Relaxed structures: P4/mbm Ta3B2(100) on Imma Zn2SnO4(001) [spinel (100)]

2 cells of Ta3B2(100) on 1 of Zn2SnO4(001), with [010] along [100]; the film is strained by −3.0% and −5.0% in the plane and +1.9% along its normal. The learned potential PET-MAD placed the film on the substrate, for up to three pairs of terminations. DFT then relaxed up to 6 Å on each side of the interface, with the rest of the substrate held and the rest of the film rigid, and the same atoms of each slab alone.

The interface (16 B, 48 O, 12 Sn, 24 Ta and 24 Zn atoms), relaxed in r2SCAN+rVV10:
124
Lattice="5.9844 0 0 0 6.236 0 0 0 51.2" pbc="T T F"
Zn 2.978 4.676 6.694
O 5.98 0.123 6.943
O 5.983 2.992 6.944
O 2.989 0.202 7.132
Zn 1.309 1.557 7.085
Zn 4.669 1.558 7.079
O 2.989 2.913 7.131
Zn 5.981 4.676 7.809
Sn 2.992 0.018 9.242
O 1.607 1.558 9.244
O 4.376 1.558 9.245
Sn 2.992 3.098 9.241
O 1.63 4.675 9.168
O 4.353 4.677 9.171
Zn 0.001 1.558 10.443
O 2.992 3.232 11.275
O 2.992 6.123 11.275
Zn 1.496 4.677 11.369
Zn 4.488 4.677 11.369
O 0 3.224 11.496
O 0 6.13 11.496
Zn 2.992 1.559 12.312
Sn 0 0 13.534
O 1.399 1.559 13.54
O 4.585 1.559 13.54
Sn 0 3.118 13.534
O 1.399 4.677 13.528
O 4.585 4.677 13.528
Zn 2.992 4.677 14.756
O 0 0.106 15.572
O 0 3.013 15.572
Zn 1.496 1.559 15.699
Zn 4.488 1.559 15.699
O 2.992 0.106 15.826
O 2.992 3.013 15.826
Zn 0 4.677 16.642
Sn 2.992 0 17.864
O 1.593 1.559 17.858
O 4.391 1.559 17.858
Sn 2.992 3.118 17.864
O 1.593 4.677 17.87
O 4.391 4.677 17.87
Zn 0 1.559 19.086
O 2.992 3.224 19.902
O 2.992 6.13 19.902
Zn 1.496 4.677 20.029
Zn 4.488 4.677 20.029
O 0 3.224 20.156
O 0 6.13 20.156
Zn 2.992 1.559 20.972
Sn 0 0 22.194
O 1.399 1.559 22.199
O 4.585 1.559 22.199
Sn 0 3.118 22.194
O 1.399 4.677 22.188
O 4.585 4.677 22.188
Zn 2.992 4.677 23.416
O 0 0.106 24.232
O 0 3.013 24.232
Zn 1.496 1.559 24.359
Zn 4.488 1.559 24.359
O 2.992 0.106 24.485
O 2.992 3.013 24.485
Zn 0 4.677 25.302
O 1.59 1.559 26.536
O 4.357 1.559 26.52
Sn 2.963 3.124 26.519
O 1.592 4.677 26.533
O 4.38 4.677 26.51
Sn 2.963 6.23 26.519
Zn 5.948 1.559 27.735
Zn 4.677 4.677 28.516
O 3.043 3.244 28.58
O 3.042 6.11 28.58
O 0.08 3.22 28.776
O 0.08 6.133 28.776
Zn 1.552 4.677 28.851
Zn 2.671 1.559 29.475
Sn 5.582 0.041 30.898
O 1.385 1.559 30.933
Sn 5.583 3.075 30.898
O 1.176 4.676 30.973
O 3.706 1.558 32.5
O 3.704 4.676 32.488
Ta 1.733 1.558 32.938
Ta 1.717 4.676 32.905
B 0.29 0.002 33.618
B 0.29 3.114 33.618
Ta 3.933 3.119 33.883
Ta 3.933 6.233 33.883
B 1.668 3.119 34.759
B 1.668 6.233 34.759
Ta 5.884 1.558 35.261
Ta 5.882 4.676 35.253
Ta 2.929 1.558 36.077
Ta 2.931 4.676 36.081
B 4.625 3.118 36.575
B 4.625 6.234 36.575
Ta 0.991 3.118 37.242
Ta 0.991 6.234 37.242
B 3.318 3.116 37.88
B 3.318 6.235 37.88
Ta 5.043 1.558 38.352
Ta 5.043 4.676 38.352
Ta 2.051 1.557 39.252
Ta 2.051 4.675 39.252
B 0.325 3.117 39.707
B 0.325 6.235 39.707
Ta 3.989 3.117 40.363
Ta 3.989 6.235 40.363
B 1.644 3.117 41.021
B 1.644 6.235 41.021
Ta 5.921 1.557 41.512
Ta 5.921 4.675 41.512
Ta 2.891 1.557 42.331
Ta 2.891 4.675 42.331
B 4.691 3.116 42.779
B 4.691 6.234 42.779
Ta 0.985 3.113 43.701
Ta 0.985 6.231 43.701
B 3.345 3.115 43.956
B 3.345 6.233 43.956
Ta 4.827 1.556 44.489
Ta 4.827 4.674 44.489

The strained slab of P4/mbm Ta3B2(100) alone (16 B and 24 Ta atoms), relaxed in r2SCAN+rVV10:
40
Lattice="5.9844 0 0 0 6.236 0 0 0 25.6" pbc="T T F"
Ta 1.849 1.558 7.06
Ta 1.849 4.676 7.06
B 0.371 3.117 7.608
B 0.371 6.235 7.608
Ta 3.97 3.117 7.883
Ta 3.97 6.235 7.883
B 1.696 3.117 8.796
B 1.696 6.235 8.796
Ta 5.864 1.558 9.232
Ta 5.864 4.676 9.232
Ta 2.933 1.558 10.075
Ta 2.933 4.676 10.074
B 4.631 3.117 10.562
B 4.631 6.235 10.562
Ta 0.994 3.117 11.218
Ta 0.994 6.235 11.218
B 3.323 3.117 11.877
B 3.323 6.235 11.877
Ta 5.047 1.558 12.35
Ta 5.047 4.676 12.35
Ta 2.056 1.557 13.25
Ta 2.056 4.675 13.25
B 0.33 3.116 13.705
B 0.33 6.234 13.705
Ta 3.993 3.117 14.362
Ta 3.993 6.235 14.362
B 1.649 3.117 15.019
B 1.649 6.235 15.019
Ta 5.926 1.556 15.51
Ta 5.926 4.674 15.51
Ta 2.896 1.556 16.329
Ta 2.896 4.675 16.329
B 4.696 3.115 16.778
B 4.696 6.234 16.778
Ta 0.989 3.113 17.699
Ta 0.989 6.231 17.699
B 3.349 3.115 17.954
B 3.349 6.233 17.954
Ta 4.832 1.556 18.487
Ta 4.832 4.674 18.487

The interface (16 B, 48 O, 12 Sn, 24 Ta and 24 Zn atoms), relaxed in r2SCAN+rVV10:
124
Lattice="5.9844 0 0 0 6.236 0 0 0 51.2" pbc="T T F"
Zn 2.978 4.676 6.773
O 5.98 0.123 7.022
O 5.983 2.992 7.023
O 2.989 0.202 7.212
Zn 1.309 1.557 7.165
Zn 4.669 1.558 7.159
O 2.989 2.913 7.211
Zn 5.981 4.676 7.888
O 1.63 4.675 9.248
Sn 2.992 0.018 9.322
O 1.607 1.558 9.324
O 4.376 1.558 9.325
Sn 2.992 3.098 9.321
O 4.353 4.677 9.251
Zn 0.001 1.558 10.523
O 2.992 3.232 11.355
Zn 1.496 4.677 11.449
Zn 4.488 4.677 11.449
O 2.992 6.123 11.355
O 0 3.224 11.576
O 0 6.13 11.576
Zn 2.992 1.559 12.392
Sn 0 0 13.614
O 1.399 1.559 13.62
O 4.585 1.559 13.62
Sn 0 3.118 13.614
O 1.399 4.677 13.608
O 4.585 4.677 13.608
Zn 2.992 4.677 14.836
O 0 0.106 15.652
O 0 3.013 15.652
Zn 1.496 1.559 15.779
Zn 4.488 1.559 15.779
O 2.992 0.106 15.906
O 2.992 3.013 15.906
Zn 0 4.677 16.722
Sn 2.992 0 17.944
O 1.593 1.559 17.938
O 4.391 1.559 17.938
Sn 2.992 3.118 17.944
O 1.593 4.677 17.949
O 4.391 4.677 17.949
Zn 0 1.559 19.166
O 2.992 3.224 19.982
O 2.992 6.13 19.982
Zn 1.496 4.677 20.109
Zn 4.488 4.677 20.109
O 0 3.224 20.235
O 0 6.13 20.235
Zn 2.992 1.559 21.052
Sn 0 0 22.273
O 1.399 1.559 22.279
O 4.585 1.559 22.279
Sn 0 3.118 22.273
O 1.399 4.677 22.268
O 4.585 4.677 22.268
Zn 2.992 4.677 23.495
O 0 0.106 24.311
O 0 3.013 24.311
Zn 1.496 1.559 24.438
Zn 4.488 1.559 24.438
O 2.992 0.106 24.565
O 2.992 3.013 24.565
Zn 0 4.677 25.381
O 1.585 1.558 26.63
O 4.395 1.559 26.639
Sn 2.985 3.129 26.587
O 1.581 4.677 26.599
O 4.412 4.676 26.615
Sn 2.985 6.224 26.587
Zn 0 1.557 27.951
O 3.002 3.276 28.589
O 3.001 6.076 28.589
Zn 4.575 4.676 28.759
Zn 1.513 4.676 28.867
O 0.073 3.199 29.106
O 0.073 6.151 29.106
Zn 2.922 1.558 29.419
O 4.363 1.557 30.761
O 4.386 4.672 30.789
O 1.658 4.678 31.03
O 1.737 1.555 31.053
Sn 5.937 0.036 31.198
Sn 5.936 3.077 31.196
Ta 3.111 4.684 32.279
Ta 3.171 1.544 32.457
B 0.95 1.554 33.736
B 0.934 4.67 33.716
Ta 5.182 3.116 33.925
Ta 5.182 6.226 33.927
Ta 2.24 3.121 34.761
Ta 2.238 6.221 34.764
B 3.956 1.553 35.243
B 3.964 4.671 35.277
Ta 0.262 1.553 35.958
Ta 0.267 4.67 35.959
B 2.61 1.553 36.571
B 2.615 4.671 36.579
Ta 4.328 3.111 37.061
Ta 4.328 6.231 37.062
Ta 1.356 3.112 37.961
Ta 1.356 6.23 37.961
B 5.606 1.552 38.417
B 5.606 4.67 38.417
Ta 3.275 1.553 39.093
Ta 3.275 4.671 39.093
B 0.943 1.554 39.757
B 0.943 4.672 39.757
Ta 5.193 3.112 40.218
Ta 5.193 6.23 40.218
Ta 2.22 3.111 41.094
Ta 2.22 6.229 41.094
B 3.942 1.553 41.6
B 3.942 4.671 41.6
Ta 0.285 1.553 42.203
Ta 0.285 4.671 42.203
B 2.59 1.55 42.862
B 2.59 4.668 42.862
Ta 4.305 3.112 43.444
Ta 4.305 6.23 43.444
Ta 1.355 3.112 44.23
Ta 1.355 6.23 44.23
B 5.71 1.552 44.431
B 5.71 4.67 44.431

The strained slab of P4/mbm Ta3B2(100) alone (16 B and 24 Ta atoms), relaxed in r2SCAN+rVV10:
40
Lattice="5.9844 0 0 0 6.236 0 0 0 25.6" pbc="T T F"
Ta 0.176 0.11 6.923
Ta 0.178 2.981 6.924
B 4.066 3.143 7.85
B 4.066 6.183 7.85
Ta 2.344 1.545 8.024
Ta 2.269 4.663 8.04
Ta 5.323 4.663 9.044
Ta 5.316 1.545 9.058
B 1.066 3.095 9.371
B 1.065 6.231 9.371
Ta 3.342 3.112 10.133
Ta 3.342 6.214 10.133
B 5.688 3.107 10.824
B 5.688 6.219 10.824
Ta 1.437 1.545 11.239
Ta 1.434 4.663 11.237
Ta 4.425 1.545 12.164
Ta 4.428 4.663 12.161
B 2.702 3.104 12.607
B 2.702 6.222 12.607
Ta 0.371 3.104 13.283
Ta 0.371 6.222 13.283
B 4.023 3.105 13.947
B 4.023 6.223 13.947
Ta 2.289 1.545 14.408
Ta 2.289 4.663 14.408
Ta 5.301 1.544 15.285
Ta 5.301 4.662 15.285
B 1.038 3.104 15.791
B 1.038 6.222 15.791
Ta 3.365 3.104 16.394
Ta 3.365 6.222 16.394
B 5.671 3.101 17.052
B 5.671 6.219 17.052
Ta 1.401 1.545 17.635
Ta 1.401 4.663 17.635
Ta 4.436 1.545 18.42
Ta 4.436 4.663 18.42
B 2.807 3.104 18.622
B 2.807 6.221 18.622

The interface (16 B, 48 O, 12 Sn, 24 Ta and 24 Zn atoms), relaxed in r2SCAN+rVV10:
124
Lattice="5.9844 0 0 0 6.236 0 0 0 51.2" pbc="T T F"
O 1.316 1.557 6.745
O 4.663 1.557 6.744
O 1.336 4.676 6.682
O 4.644 4.676 6.678
Sn 5.982 3.121 6.891
Sn 5.983 6.23 6.891
Zn 2.992 4.674 7.859
O 5.979 0.104 8.897
Zn 1.52 1.557 8.89
Zn 4.455 1.558 8.886
O 5.981 3.012 8.898
O 2.989 0.082 9.012
O 2.988 3.032 9.013
Zn -0.001 4.676 9.924
O 1.601 1.558 11.058
O 4.383 1.558 11.059
Sn 2.993 3.117 11.063
O 1.602 4.675 11.104
O 4.38 4.677 11.103
Sn 2.992 6.235 11.063
Zn 0 1.559 12.287
O 2.992 3.224 13.103
O 2.992 6.13 13.103
Zn 1.496 4.677 13.23
Zn 4.488 4.677 13.23
O 0 3.224 13.357
O 0 6.13 13.357
Zn 2.992 1.559 14.173
Sn 0 0 15.395
O 1.399 1.559 15.401
O 4.585 1.559 15.401
Sn 0 3.118 15.395
O 1.399 4.677 15.389
O 4.585 4.677 15.389
Zn 2.992 4.677 16.617
O 0 0.106 17.433
O 0 3.013 17.433
Zn 1.496 1.559 17.56
Zn 4.488 1.559 17.56
O 2.992 0.106 17.687
O 2.992 3.013 17.687
Zn 0 4.677 18.503
Sn 2.992 0 19.725
O 1.593 1.559 19.719
O 4.391 1.559 19.719
Sn 2.992 3.118 19.725
O 1.593 4.677 19.73
O 4.391 4.677 19.73
Zn 0 1.559 20.947
O 2.992 3.224 21.763
O 2.992 6.13 21.763
Zn 1.496 4.677 21.89
Zn 4.488 4.677 21.89
O 0 3.224 22.016
O 0 6.13 22.016
Zn 2.992 1.559 22.833
O 1.399 4.677 24.049
O 4.585 4.677 24.049
Sn 0 0 24.055
O 1.399 1.559 24.06
O 4.585 1.559 24.06
Sn 0 3.118 24.055
Zn 2.992 4.677 25.276
O 5.98 0.116 26.087
O 5.98 3.002 26.087
Zn 1.498 1.559 26.194
Zn 4.476 1.559 26.219
O 2.978 0.107 26.347
O 2.978 3.011 26.346
Zn 0.017 4.677 27.124
O 1.564 1.56 28.41
O 4.338 1.56 28.358
Sn 2.937 3.14 28.377
O 1.57 4.678 28.364
O 4.406 4.677 28.361
Sn 2.937 6.215 28.378
Zn 5.916 1.555 29.529
O 3.117 3.241 30.392
Zn 4.758 4.674 30.353
O 3.116 6.119 30.394
O 5.923 0.012 30.796
O 5.924 3.099 30.795
Zn 2.041 4.679 31.233
Zn 2.868 1.564 31.477
Ta 0.261 0.02 32.691
Ta 0.263 3.076 32.689
B 4.159 0.019 33.769
B 4.159 3.068 33.766
Ta 2.36 4.663 33.999
Ta 2.323 1.544 34.061
Ta 5.403 1.544 35.009
Ta 5.387 4.662 34.957
B 1.131 3.115 35.354
B 1.131 6.209 35.354
Ta 3.433 3.105 36.07
Ta 3.432 6.219 36.071
B 5.776 3.108 36.75
B 5.776 6.216 36.75
Ta 1.521 1.544 37.192
Ta 1.52 4.662 37.184
Ta 4.514 1.544 38.099
Ta 4.514 4.662 38.096
B 2.788 3.103 38.549
B 2.788 6.221 38.549
Ta 0.457 3.103 39.225
Ta 0.457 6.221 39.225
B 4.109 3.104 39.889
B 4.109 6.222 39.889
Ta 2.375 1.544 40.35
Ta 2.375 4.662 40.35
Ta 5.386 1.543 41.226
Ta 5.386 4.661 41.226
B 1.124 3.103 41.732
B 1.124 6.221 41.732
Ta 3.451 3.103 42.335
Ta 3.451 6.221 42.335
B 5.756 3.1 42.994
B 5.756 6.218 42.994
Ta 1.487 1.544 43.576
Ta 1.487 4.662 43.576
Ta 4.522 1.544 44.362
Ta 4.522 4.662 44.362
B 2.892 3.103 44.563
B 2.892 6.221 44.563
